Relaxed structures from a DFT study of self-trapped holes (a peroxide at charge +2) in amorphous Ga-Zn oxide (Ga:Zn = 5:1)

They can include metastable forms and reference structures, such as a clean host or a free molecule. Learned potentials proposed many of the starting structures, and made any amorphous part.

A periodic cell (Ga60O102Zn12, charge +2), relaxed in r2SCAN:
174
Lattice="12.7669 0 0 0 12.7669 0 0 0 12.7669" pbc="T T T"
Ga 3.671 7.042 0.118
O 12.19 12.142 0.058
O 10.884 3.954 0.168
O 0.754 5.192 0.162
O 7.532 0.512 0.315
O 0.517 2.202 0.334
O 11.965 9.197 0.309
Ga 5.895 9.812 0.355
Ga 11.786 1.088 0.57
Ga 1.179 8.971 0.582
O 2.662 0.238 0.708
Ga 7.139 2.287 0.658
Ga 1.227 11.781 0.657
Zn 10.916 10.858 0.825
O 4.652 8.543 0.925
O 5.882 3.957 1.038
O 10.537 6.54 0.95
O 2.802 3.089 1.194
O 7.571 9.815 1.169
Zn 4.433 12.558 1.274
O 8.065 5.979 1.38
Zn 8.269 11.829 1.385
O 3.035 6.057 1.539
Ga 1.741 1.586 1.671
O 0.55 7.639 1.815
Ga 11.463 7.989 1.767
Ga 4.468 3.056 1.891
Ga 1.097 5.867 1.899
O 1.621 10.3 1.86
Ga 11.184 3.628 1.959
O 0.579 0.113 2.15
O 5.198 1.398 2.157
O 11.08 1.802 2.181
O 10.146 9.342 2.231
Ga 6.648 5.24 2.279
O 7.89 2.219 2.403
O 12.741 4.315 2.61
Ga 9.638 6.136 2.644
O 10.094 11.947 2.595
Ga 4.894 8.211 2.737
Ga 8.168 8.905 2.685
O 5.334 6.433 2.882
O 4.403 11.297 2.897
O 9.83 4.34 2.991
O 7.181 12.13 3.032
Ga 6.694 1.098 3.261
Ga 3.656 5.658 3.321
Ga 2.79 10.462 3.256
O 11.27 6.986 3.379
O 6.323 9.123 3.373
O 4.264 3.907 3.538
Ga 10.437 0.735 3.584
O 1.569 2.024 3.596
O 1.791 5.564 3.634
O 8.525 7.291 3.585
O 3.37 8.721 3.661
Ga 6.016 10.906 3.71
O 6.98 4.293 3.823
Ga 10.296 10.509 3.803
Ga 0.899 0.286 3.919
Ga 8.586 3.282 3.931
Ga 0.692 3.595 4.18
O 8.676 9.688 4.422
O 1.916 11.627 4.524
O 11.983 0.363 4.632
O 9.193 1.584 4.657
O 11.767 9.751 4.7
Ga 11.876 7.888 4.829
O 6.267 1.77 4.93
Ga 5.498 3.54 4.894
O 11.918 3.057 5.209
O 3.649 6.352 5.238
Ga 1.797 6.017 5.443
Ga 8.781 8.017 5.363
O 6.566 11.069 5.481
O 10.058 11.552 5.452
Zn 3.552 8.345 5.58
O 9.023 4.055 5.651
O 0.627 7.38 5.728
O 1.555 4.223 5.764
O 10.454 7.472 6.003
O 3.795 10.257 5.961
O 7.488 6.862 6.104
Ga 8.401 10.958 6.071
Ga 12.122 1.381 6.207
O 4.109 2.503 6.168
Ga 11.704 10.905 6.306
Ga 2.193 11.113 6.311
Ga 10.643 3.734 6.357
O 5.935 4.413 6.438
O 6.204 7.546 6.41
Zn 8.635 1.346 6.638
Ga 5.559 1.501 6.698
O 1.161 1.589 6.718
Zn 7.757 4.968 6.719
Zn 4.888 5.948 6.727
Ga 5.276 10.964 6.74
Ga 2.443 2.925 6.799
O 0.738 10.084 6.76
O 8.428 9.254 7.01
O 12.211 12.499 7.218
O 10.585 1.989 7.278
O 2.732 7.919 7.308
O 8.178 12.285 7.385
O 5.085 12.641 7.419
O 11.029 4.98 7.629
Ga 0.954 8.425 7.563
O 7.026 2.037 7.659
Ga 11.015 6.819 7.659
O 2.497 12.245 7.697
Ga 6.908 8.55 7.855
O 10.954 10.227 7.861
O 5.722 9.902 8.17
Ga 0.942 0.296 8.272
O 2.468 3.771 8.422
O 12.529 7.389 8.396
O 8.049 4.816 8.638
O 4.515 6.042 8.571
Zn 6.663 3.509 8.826
O 9.687 7.412 8.832
Ga 9.649 9.288 8.772
Ga 3.972 12.502 8.943
Ga 3.37 7.492 8.984
Ga 11.015 1.529 9.13
Ga 7.625 11.961 9.097
O 0.086 1.641 9.25
O 7.058 7.487 9.278
Ga 11.625 11.158 9.368
Zn 10.903 4.469 9.46
O 3.451 1.29 9.597
Ga 3.571 4.753 9.555
O 1.601 8.759 9.576
O 8.299 10.275 9.579
O 0.605 11.605 9.566
Zn 1.07 3.268 9.656
Ga 8.456 6.229 9.722
O 10.556 12.62 9.787
O 10.019 2.816 9.939
O 2.372 6.186 9.938
O 3.522 10.972 9.9
O 5.867 11.907 9.943
Ga 5.179 10.109 10.046
O 5.198 3.784 10.14
O 4.467 8.385 10.128
O 10.91 9.719 10.284
Ga 1.822 10.443 10.336
O 7.954 0.34 10.505
O 12.522 4.361 10.502
Ga 1.137 7.277 10.675
Ga 5.966 7.413 10.816
Ga 4.184 2.303 10.872
O 2.708 3.503 11.102
O 9.869 5.411 11.05
O 12.215 7.039 11.319
Ga 9.524 0.001 11.395
O 7.418 6.194 11.365
O 6.4 9.262 11.406
Zn 8.389 9.774 11.54
Ga 11.103 8.473 11.566
Ga 6.365 0.06 11.653
Ga 9.662 3.147 11.734
Zn 6.229 4.621 11.822
O 4.886 6.224 11.813
O 9.333 8.121 11.874
O 5.396 1.622 12.033
Ga 11.851 5.279 11.976
O 7.887 3.373 12.141
O 1.531 10.437 12.123
O 2.124 7.801 12.233
O 10.277 1.411 12.275
O 9.354 11.26 12.439
Ga 8.962 6.393 12.521
Ga 1.624 3.629 12.579
O 5.412 11.518 12.72

A periodic cell (Ga60O102Zn12, charge +2), relaxed in HSE06:
174
Lattice="12.7669 0 0 0 12.7669 0 0 0 12.7669" pbc="T T T"
Ga 3.689 7.057 0.132
O 12.194 12.148 0.075
O 10.891 3.964 0.17
O 0.763 5.176 0.175
O 7.54 0.52 0.303
O 0.523 2.199 0.343
O 11.963 9.19 0.308
Ga 5.904 9.818 0.354
Ga 11.788 1.094 0.566
Ga 1.175 8.976 0.588
O 2.66 0.233 0.719
Ga 7.147 2.29 0.653
Ga 1.229 11.78 0.659
Zn 10.915 10.857 0.822
O 4.667 8.554 0.936
O 5.884 3.961 1.037
O 10.528 6.552 0.956
O 2.807 3.076 1.201
O 7.577 9.816 1.167
Zn 4.433 12.556 1.281
O 8.066 5.972 1.376
Zn 8.264 11.838 1.387
O 3.046 6.062 1.536
Ga 1.74 1.578 1.678
O 0.545 7.637 1.806
Ga 11.46 7.992 1.769
Ga 4.475 3.059 1.887
Ga 1.108 5.874 1.897
O 1.633 10.301 1.858
Ga 11.191 3.634 1.96
O 5.204 1.406 2.146
O 0.587 0.106 2.156
O 11.082 1.807 2.175
O 10.157 9.354 2.239
Ga 6.65 5.241 2.275
O 7.883 2.225 2.399
O 12.743 4.314 2.626
Ga 9.637 6.14 2.638
O 10.091 11.951 2.61
Ga 4.907 8.218 2.744
Ga 8.18 8.919 2.683
O 5.337 6.439 2.877
O 4.402 11.306 2.913
O 9.834 4.345 2.985
O 7.169 12.141 3.03
Ga 6.69 1.107 3.254
Ga 3.662 5.664 3.318
Ga 2.794 10.467 3.258
O 11.267 6.997 3.378
O 6.332 9.138 3.363
O 4.28 3.918 3.529
Ga 10.438 0.743 3.577
O 1.561 2.01 3.599
O 1.804 5.579 3.619
O 8.534 7.304 3.569
O 3.387 8.736 3.663
Ga 6.019 10.913 3.712
O 6.987 4.288 3.813
Ga 10.296 10.515 3.814
Ga 0.892 0.275 3.921
Ga 8.594 3.287 3.925
Ga 0.677 3.57 4.185
O 8.679 9.688 4.421
O 1.912 11.621 4.528
O 11.978 0.375 4.628
O 9.19 1.587 4.647
O 11.757 9.748 4.715
Ga 11.873 7.887 4.831
O 6.241 1.766 4.919
Ga 5.505 3.539 4.883
O 11.915 3.053 5.226
O 3.637 6.359 5.235
Ga 1.789 6.012 5.42
Ga 8.781 8.018 5.351
O 6.565 11.064 5.481
O 10.054 11.538 5.467
O 9.027 4.047 5.649
Zn 3.531 8.352 5.583
O 1.555 4.22 5.742
O 0.625 7.371 5.719
O 10.446 7.466 5.993
O 3.787 10.26 5.978
O 7.474 6.873 6.073
Ga 8.398 10.95 6.081
Ga 12.117 1.376 6.21
O 4.1 2.514 6.175
Ga 11.694 10.894 6.321
Ga 2.185 11.11 6.315
Ga 10.638 3.725 6.367
O 5.936 4.419 6.416
O 6.234 7.535 6.423
Zn 8.625 1.34 6.641
Ga 5.54 1.5 6.69
O 1.151 1.592 6.725
Zn 7.757 4.977 6.703
Zn 4.887 5.947 6.712
Ga 5.274 10.968 6.738
Ga 2.43 2.926 6.794
O 0.734 10.078 6.762
O 8.428 9.247 7.007
O 12.213 12.493 7.204
O 10.584 1.982 7.285
O 2.723 7.925 7.317
O 8.161 12.277 7.39
O 5.064 12.642 7.411
O 7.005 2.039 7.642
O 11.019 4.977 7.629
Ga 11.003 6.813 7.646
Ga 0.949 8.421 7.562
O 2.481 12.243 7.7
Ga 6.915 8.556 7.861
O 10.945 10.239 7.879
O 5.737 9.912 8.164
Ga 0.926 0.283 8.27
O 2.456 3.763 8.421
O 12.506 7.405 8.373
O 4.49 6.034 8.549
O 8.032 4.828 8.628
Zn 6.657 3.511 8.814
O 9.679 7.406 8.822
Ga 9.657 9.277 8.781
Ga 3.957 12.499 8.937
Ga 3.367 7.485 8.981
Ga 11.012 1.523 9.136
Ga 7.622 11.941 9.102
O 0.08 1.625 9.249
O 7.059 7.492 9.28
Ga 11.615 11.152 9.393
Zn 10.912 4.472 9.465
Ga 3.561 4.747 9.537
O 3.46 1.282 9.606
O 1.596 8.75 9.591
O 8.306 10.263 9.579
O 0.596 11.59 9.564
Zn 1.075 3.24 9.67
Ga 8.45 6.226 9.719
O 10.559 12.62 9.803
O 10.031 2.817 9.945
O 3.518 10.969 9.895
O 5.868 11.899 9.944
O 2.385 6.186 9.954
Ga 5.176 10.11 10.035
O 5.184 3.791 10.134
O 4.48 8.384 10.101
O 10.913 9.7 10.29
Ga 1.819 10.439 10.339
O 7.951 0.323 10.503
O 12.529 4.35 10.505
Ga 1.164 7.281 10.704
Ga 5.974 7.427 10.817
Ga 4.188 2.306 10.866
O 9.871 5.413 11.048
O 2.702 3.486 11.107
O 12.235 7.03 11.327
Ga 9.515 0.01 11.405
O 7.425 6.198 11.36
O 6.393 9.267 11.405
Zn 8.4 9.768 11.542
Ga 6.364 0.063 11.65
Ga 11.111 8.454 11.569
Ga 9.669 3.155 11.736
Zn 6.23 4.633 11.823
O 4.904 6.253 11.826
O 9.342 8.113 11.872
O 5.407 1.629 12.016
Ga 11.872 5.268 11.973
O 7.897 3.376 12.146
O 1.522 10.438 12.124
O 10.283 1.418 12.272
O 2.139 7.812 12.253
O 9.356 11.266 12.439
Ga 8.965 6.389 12.519
Ga 1.638 3.619 12.592
O 5.427 11.524 12.729

A periodic cell (Ga60O102Zn12, charge +1, net moment 1 μB), relaxed in r2SCAN:
174
Lattice="12.7669 0 0 0 12.7669 0 0 0 12.7669" pbc="T T T"
O 0.747 5.176 0.149
Ga 3.672 7.037 0.12
O 12.204 12.134 0.077
O 10.891 3.924 0.161
O 7.535 0.509 0.322
O 0.526 2.181 0.325
O 11.966 9.19 0.315
Ga 5.891 9.797 0.345
Ga 11.78 1.086 0.549
Ga 7.12 2.284 0.642
Ga 1.18 8.957 0.578
O 2.671 0.234 0.703
Ga 1.241 11.768 0.666
Zn 10.921 10.853 0.835
O 4.638 8.545 0.931
O 5.873 3.956 1.032
O 10.534 6.519 0.955
O 2.798 3.085 1.2
O 7.569 9.785 1.165
Zn 4.429 12.534 1.295
O 8.055 5.985 1.367
Zn 8.261 11.815 1.386
O 3.019 6.059 1.548
Ga 1.742 1.576 1.675
O 0.543 7.623 1.815
Ga 11.454 7.976 1.762
Ga 4.469 3.048 1.893
Ga 1.078 5.847 1.89
O 1.639 10.28 1.863
Ga 11.16 3.61 1.954
O 0.608 0.097 2.17
O 5.181 1.385 2.165
O 11.07 1.78 2.168
O 10.134 9.322 2.236
Ga 6.641 5.24 2.269
O 7.865 2.227 2.397
O 12.714 4.299 2.587
Ga 9.623 6.13 2.643
O 10.093 11.928 2.6
Ga 4.883 8.207 2.745
Ga 8.157 8.885 2.705
O 5.322 6.427 2.859
O 4.392 11.294 2.923
O 9.813 4.331 2.987
O 7.169 12.124 3.024
Ga 6.685 1.093 3.256
Ga 3.641 5.641 3.327
Ga 2.784 10.443 3.287
O 11.251 6.989 3.384
O 6.317 9.124 3.373
O 4.274 3.895 3.538
Ga 10.436 0.718 3.581
O 1.566 2.038 3.598
O 1.753 5.5 3.628
O 8.496 7.254 3.61
O 3.385 8.718 3.707
Ga 6.011 10.904 3.729
O 6.981 4.308 3.824
Ga 10.285 10.492 3.812
Ga 0.911 0.296 3.938
Ga 8.573 3.272 3.929
Ga 0.702 3.631 4.172
O 8.68 9.654 4.436
O 1.913 11.624 4.542
O 11.984 0.377 4.628
O 9.183 1.57 4.641
O 11.785 9.768 4.686
Ga 11.887 7.904 4.816
O 6.257 1.776 4.923
Ga 5.504 3.557 4.911
O 11.916 3.076 5.202
O 3.634 6.287 5.185
Ga 1.808 6.035 5.441
Ga 8.801 7.98 5.384
O 10.058 11.55 5.449
O 6.577 11.097 5.486
Zn 3.768 8.343 5.629
O 9.004 4.012 5.661
O 0.621 7.381 5.713
O 1.534 4.241 5.79
O 10.501 7.519 6.021
O 3.805 10.29 6.008
Ga 8.405 10.977 6.1
Ga 12.122 1.395 6.2
O 4.123 2.538 6.186
Ga 11.704 10.904 6.311
Ga 2.201 11.115 6.333
Ga 10.643 3.747 6.353
O 5.978 4.458 6.439
O 7.656 6.987 6.419
O 5.522 7.872 6.423
Zn 8.623 1.381 6.639
Ga 5.552 1.481 6.688
O 1.162 1.594 6.703
Zn 7.8 5.087 6.668
Zn 4.926 5.999 6.697
Ga 2.436 2.937 6.79
O 0.741 10.085 6.771
Ga 5.317 10.931 6.782
O 8.441 9.335 7.06
O 12.214 12.506 7.205
O 10.59 1.999 7.275
O 2.718 7.856 7.273
O 8.187 12.326 7.397
O 5.088 12.633 7.426
Ga 0.964 8.41 7.538
O 7.005 2.053 7.641
O 11.006 5.002 7.621
Ga 6.87 8.365 7.631
Ga 11.024 6.846 7.677
O 2.497 12.274 7.704
O 10.966 10.223 7.868
O 5.915 9.941 8.195
Ga 0.935 0.295 8.273
O 2.465 3.731 8.438
O 12.569 7.354 8.398
O 8.072 4.825 8.611
O 4.516 5.981 8.559
Zn 6.625 3.579 8.73
Ga 9.582 9.327 8.737
Ga 3.385 7.449 8.939
O 9.708 7.441 8.862
Ga 3.98 12.496 8.953
Ga 11.009 1.523 9.124
Ga 7.607 11.967 9.098
O 0.081 1.641 9.243
O 7.037 7.514 9.229
Zn 10.862 4.476 9.447
Ga 11.632 11.138 9.381
Ga 3.562 4.728 9.559
O 1.603 8.759 9.562
O 0.614 11.603 9.569
O 3.448 1.262 9.651
Zn 1.05 3.271 9.652
Ga 8.425 6.27 9.665
O 8.378 10.372 9.672
O 10.574 12.616 9.792
O 10.01 2.81 9.93
O 2.376 6.176 9.929
O 3.544 10.93 9.852
Ga 5.228 10.083 9.981
O 5.857 11.924 9.963
O 5.206 3.777 10.132
O 4.47 8.37 10.071
O 10.926 9.711 10.289
Ga 1.841 10.434 10.327
O 7.948 0.363 10.506
O 12.499 4.357 10.479
Ga 1.137 7.279 10.646
Ga 5.963 7.414 10.774
Ga 4.204 2.303 10.884
O 2.724 3.505 11.112
O 9.891 5.4 11.069
O 7.429 6.201 11.325
O 12.226 7.035 11.325
O 6.393 9.252 11.394
Ga 9.516 12.749 11.379
Ga 11.109 8.466 11.557
Zn 8.397 9.767 11.567
Ga 6.369 0.056 11.66
Ga 9.658 3.139 11.726
Zn 6.242 4.625 11.797
O 4.903 6.236 11.817
O 9.343 8.118 11.895
Ga 11.836 5.268 11.961
O 5.417 1.634 12.055
O 1.544 10.431 12.12
O 7.89 3.385 12.151
O 2.123 7.79 12.226
O 10.277 1.398 12.255
Ga 8.962 6.383 12.504
O 9.359 11.266 12.464
Ga 1.626 3.618 12.579
O 5.426 11.515 12.744

A periodic cell (Ga60O102Zn12, charge +1, net moment 1 μB), relaxed in HSE06:
174
Lattice="12.7669 0 0 0 12.7669 0 0 0 12.7669" pbc="T T T"
Ga 3.693 7.049 0.135
O 12.206 12.137 0.093
O 10.902 3.926 0.167
O 0.755 5.161 0.16
O 7.535 0.518 0.316
O 0.532 2.176 0.333
O 11.966 9.182 0.316
Ga 5.903 9.801 0.341
Ga 11.784 1.088 0.551
Ga 7.135 2.289 0.643
Ga 1.177 8.961 0.587
O 2.668 0.225 0.716
Ga 1.241 11.767 0.667
Zn 10.919 10.849 0.838
O 4.657 8.553 0.939
O 5.878 3.955 1.031
O 10.528 6.53 0.961
O 2.805 3.071 1.203
O 7.574 9.789 1.167
Zn 4.433 12.533 1.298
O 8.057 5.971 1.355
Zn 8.257 11.825 1.389
O 3.03 6.064 1.546
Ga 1.743 1.568 1.68
O 0.54 7.619 1.809
Ga 11.453 7.977 1.766
Ga 4.476 3.05 1.889
Ga 1.088 5.851 1.887
O 1.647 10.282 1.862
Ga 11.166 3.611 1.958
O 0.612 0.092 2.173
O 5.185 1.392 2.156
O 11.072 1.782 2.166
O 10.145 9.333 2.245
Ga 6.644 5.24 2.265
O 7.863 2.231 2.398
O 12.713 4.297 2.603
Ga 9.624 6.13 2.631
O 10.088 11.93 2.62
Ga 4.898 8.213 2.748
Ga 8.169 8.899 2.703
O 5.326 6.431 2.854
O 4.395 11.302 2.936
O 9.815 4.335 2.979
O 7.159 12.134 3.026
Ga 6.681 1.102 3.251
Ga 3.647 5.643 3.322
Ga 2.79 10.451 3.284
O 11.247 6.998 3.384
O 6.325 9.136 3.366
O 4.29 3.904 3.529
Ga 10.434 0.726 3.581
O 1.559 2.024 3.599
O 1.765 5.5 3.61
O 8.5 7.262 3.585
O 3.398 8.731 3.693
Ga 6.016 10.909 3.733
O 6.987 4.303 3.812
Ga 10.283 10.495 3.828
Ga 0.902 0.286 3.938
Ga 8.581 3.281 3.93
Ga 0.689 3.607 4.174
O 8.684 9.647 4.439
O 1.91 11.621 4.542
O 11.98 0.389 4.626
O 9.184 1.58 4.639
O 11.77 9.76 4.707
Ga 11.874 7.898 4.824
O 6.233 1.772 4.912
Ga 5.514 3.556 4.901
O 11.915 3.074 5.22
O 3.616 6.298 5.18
Ga 1.791 6.023 5.412
Ga 8.784 7.968 5.366
O 6.579 11.085 5.49
O 10.054 11.538 5.465
Zn 3.71 8.348 5.619
O 9.011 4.028 5.657
O 0.619 7.372 5.7
O 1.535 4.234 5.768
O 10.478 7.498 6.009
O 3.799 10.293 6.015
Ga 8.405 10.97 6.116
Ga 12.119 1.394 6.204
O 4.113 2.542 6.189
Ga 11.697 10.895 6.327
Ga 2.197 11.115 6.332
Ga 10.635 3.743 6.361
O 5.973 4.465 6.415
O 7.585 7.025 6.369
O 5.5 7.899 6.455
Zn 8.616 1.376 6.649
Ga 5.533 1.478 6.678
O 1.154 1.596 6.71
Zn 7.793 5.112 6.65
Zn 4.896 5.982 6.685
Ga 2.426 2.935 6.787
O 0.742 10.081 6.769
Ga 5.314 10.931 6.779
O 8.454 9.336 7.073
O 12.216 12.503 7.194
O 10.588 1.994 7.281
O 2.712 7.871 7.286
O 8.174 12.317 7.407
O 5.068 12.631 7.416
Ga 0.958 8.408 7.535
O 6.984 2.052 7.624
O 11.003 4.997 7.624
Ga 6.893 8.374 7.639
Ga 11.008 6.839 7.665
O 2.483 12.268 7.706
O 10.967 10.234 7.888
O 5.919 9.944 8.189
Ga 0.921 0.281 8.27
O 2.455 3.73 8.433
O 12.54 7.378 8.372
O 4.49 5.981 8.542
O 8.061 4.835 8.598
Zn 6.623 3.581 8.715
Ga 9.594 9.32 8.745
O 9.699 7.434 8.856
Ga 3.38 7.45 8.944
Ga 3.969 12.492 8.945
Ga 11.008 1.517 9.13
Ga 7.607 11.947 9.107
O 0.076 1.624 9.241
O 7.031 7.511 9.226
Ga 11.627 11.132 9.408
Zn 10.874 4.476 9.453
Ga 3.553 4.726 9.542
O 1.603 8.749 9.581
O 0.609 11.588 9.569
O 3.459 1.255 9.65
Zn 1.059 3.244 9.666
Ga 8.415 6.269 9.656
O 8.386 10.359 9.675
O 10.579 12.615 9.809
O 10.024 2.807 9.938
O 2.387 6.177 9.948
O 3.543 10.93 9.852
Ga 5.227 10.083 9.973
O 5.86 11.915 9.963
O 5.193 3.785 10.123
O 4.479 8.371 10.059
O 10.93 9.695 10.297
Ga 1.842 10.429 10.331
O 7.947 0.344 10.509
O 12.509 4.343 10.484
Ga 1.167 7.283 10.684
Ga 5.97 7.426 10.776
Ga 4.207 2.307 10.871
O 2.715 3.487 11.114
O 9.905 5.395 11.079
O 7.44 6.202 11.315
O 12.248 7.027 11.332
O 6.392 9.255 11.393
Ga 9.512 12.757 11.389
Ga 11.119 8.448 11.56
Zn 8.413 9.763 11.571
Ga 6.367 0.061 11.658
Ga 9.67 3.146 11.73
Zn 6.249 4.631 11.796
O 4.924 6.26 11.831
O 9.354 8.11 11.895
O 5.421 1.639 12.035
Ga 11.852 5.256 11.956
O 1.536 10.431 12.122
O 7.903 3.385 12.155
O 2.141 7.8 12.25
O 10.283 1.402 12.257
Ga 8.97 6.377 12.499
O 9.362 11.274 12.468
Ga 1.636 3.608 12.59
O 5.44 11.519 12.749
